Relaxed structures: P4mm BaTiO3(100) on P4/nmm ThOS(001)

1 cell of BaTiO3(100) on 1 of ThOS(001), with [001] along [100]; the film is strained by −0.2% and −1.8% in the plane and +2.5% along its normal. The learned potential PET-MAD placed the film on the substrate, for up to three pairs of terminations. DFT then relaxed up to 6 Å on each side of the interface, with the rest of the substrate held and the rest of the film rigid, and the same atoms of each slab alone.

The interface (5 Ba, 23 O, 8 S, 8 Th and 5 Ti atoms), relaxed in r2SCAN+rVV10:
49
Lattice="3.9669 0 0 0 3.9669 0 0 0 60.48" pbc="T T F"
S 1.977 0.003 7.436
Th 3.966 1.981 8.565
O 0.002 0 9.895
O 1.986 1.984 9.897
Th 1.984 0.002 11.237
S 0 1.983 12.323
S 1.983 0 14.2
Th 0 1.983 15.287
O 0 0 16.638
O 1.983 1.983 16.638
Th 1.983 0 17.989
S 0 1.983 19.076
S 1.983 0 20.953
Th 0 1.983 22.04
O 0 0 23.391
O 1.983 1.983 23.391
Th 1.983 0 24.742
S 0 1.983 25.829
S 1.983 0 27.706
Th 3.966 1.984 28.791
O 1.984 1.984 30.133
O 3.965 3.966 30.133
Th 1.978 0.005 31.493
S 3.964 1.985 32.502
O 2.02 1.899 34.99
O 0.078 3.925 34.99
Ti 0.193 1.785 35.089
O 0.087 1.891 36.994
Ba 2.116 3.829 36.965
Ti 0.172 1.806 39.031
O 2.054 1.884 39.005
O 0.093 3.89 39.005
O 0.09 1.885 40.971
Ba 2.119 3.827 41.033
O 2.027 1.922 43.038
O 0.071 3.913 43.039
Ti 0.188 1.793 43.112
O 0.09 1.885 45.046
Ba 2.119 3.827 45.108
O 2.027 1.922 47.114
O 0.071 3.913 47.114
Ti 0.188 1.793 47.187
O 0.097 1.88 49.115
Ba 2.111 3.835 49.126
Ti 0.12 1.845 51.212
O 2.086 1.873 51.179
O 0.105 3.865 51.179
O 0.103 1.875 53.099
Ba 2.098 3.842 53.067

The strained slab of P4mm BaTiO3(100) alone (5 Ba, 15 O and 5 Ti atoms), relaxed in r2SCAN+rVV10:
25
Lattice="3.9669 0 0 0 3.9669 0 0 0 32" pbc="T T F"
O 2.008 1.921 6.945
O 0.058 3.938 6.945
Ti 0.179 1.8 7.072
O 0.093 1.886 8.94
Ba 2.111 3.835 8.896
Ti 0.178 1.801 10.998
O 2.054 1.887 10.963
O 0.093 3.891 10.963
O 0.095 1.882 12.928
Ba 2.124 3.824 12.99
O 2.032 1.919 14.995
O 0.077 3.91 14.996
Ti 0.193 1.79 15.069
O 0.095 1.882 17.003
Ba 2.124 3.824 17.066
Ti 0.193 1.79 19.144
O 2.032 1.919 19.071
O 0.077 3.91 19.071
O 0.102 1.877 21.072
Ba 2.116 3.832 21.083
O 2.091 1.87 23.137
O 0.11 3.861 23.137
Ti 0.126 1.842 23.17
Ba 2.103 3.839 25.025
O 0.108 1.872 25.056

The interface (5 Ba, 23 O, 8 S, 8 Th and 5 Ti atoms), relaxed in r2SCAN+rVV10:
49
Lattice="3.9669 0 0 0 3.9669 0 0 0 60.48" pbc="T T F"
S 1.977 0.003 7.078
Th 3.966 1.981 8.207
O 0.002 0 9.537
O 1.986 1.984 9.538
Th 1.984 0.002 10.878
S 0 1.983 11.965
S 1.983 0 13.841
Th 0 1.983 14.928
O 0 0 16.279
O 1.983 1.983 16.279
Th 1.983 0 17.631
S 0 1.983 18.718
S 1.983 0 20.594
Th 0 1.983 21.681
O 0 0 23.032
O 1.983 1.983 23.032
Th 1.983 0 24.384
S 0 1.983 25.471
S 1.983 0 27.347
Th 0 1.984 28.421
O 0.001 0.001 29.771
O 1.984 1.984 29.771
Th 1.985 0 31.112
S 0.001 1.984 32.216
O 1.996 0.015 35.39
Ba 0.02 1.974 35.442
O 0.01 0.013 37.332
O 1.999 2.007 37.332
Ti 2.01 3.935 37.31
Ba 0.032 1.969 39.347
O 1.988 0.02 39.364
O 3.927 0.049 41.316
O 1.972 2.041 41.317
Ti 2.088 3.888 41.39
O 1.99 0.013 43.324
Ba 0.052 1.954 43.387
O 3.927 0.049 45.392
O 1.972 2.041 45.392
Ti 2.088 3.888 45.465
O 1.99 0.013 47.399
Ba 0.052 1.954 47.462
O 3.946 0.018 49.422
O 1.99 2.028 49.422
Ti 2.075 3.893 49.437
O 1.994 0.012 51.419
Ba 0.049 1.955 51.504
Ti 2.093 3.876 53.327
O 3.903 0.046 53.441
O 1.961 2.071 53.444

The strained slab of P4mm BaTiO3(100) alone (5 Ba, 15 O and 5 Ti atoms), relaxed in r2SCAN+rVV10:
25
Lattice="3.9669 0 0 0 3.9669 0 0 0 32" pbc="T T F"
Ba 0.016 1.996 7.013
O 2.005 3.966 6.981
Ti 2 0.021 8.894
O 2.006 1.979 8.901
O 0.022 3.966 8.902
O 1.993 0.011 10.944
Ba 0.033 1.979 10.931
O 3.931 0.048 12.897
O 1.975 2.039 12.898
Ti 2.092 3.886 12.971
O 1.994 0.011 14.905
Ba 0.056 1.953 14.967
O 3.931 0.048 16.972
O 1.975 2.039 16.973
Ti 2.092 3.886 17.046
O 1.994 0.011 18.98
Ba 0.056 1.953 19.042
O 3.95 0.017 21.003
O 1.993 2.026 21.003
Ti 2.078 3.891 21.018
O 1.998 0.01 22.999
Ba 0.053 1.954 23.085
Ti 2.097 3.875 24.908
O 3.906 0.045 25.022
O 1.964 2.07 25.024
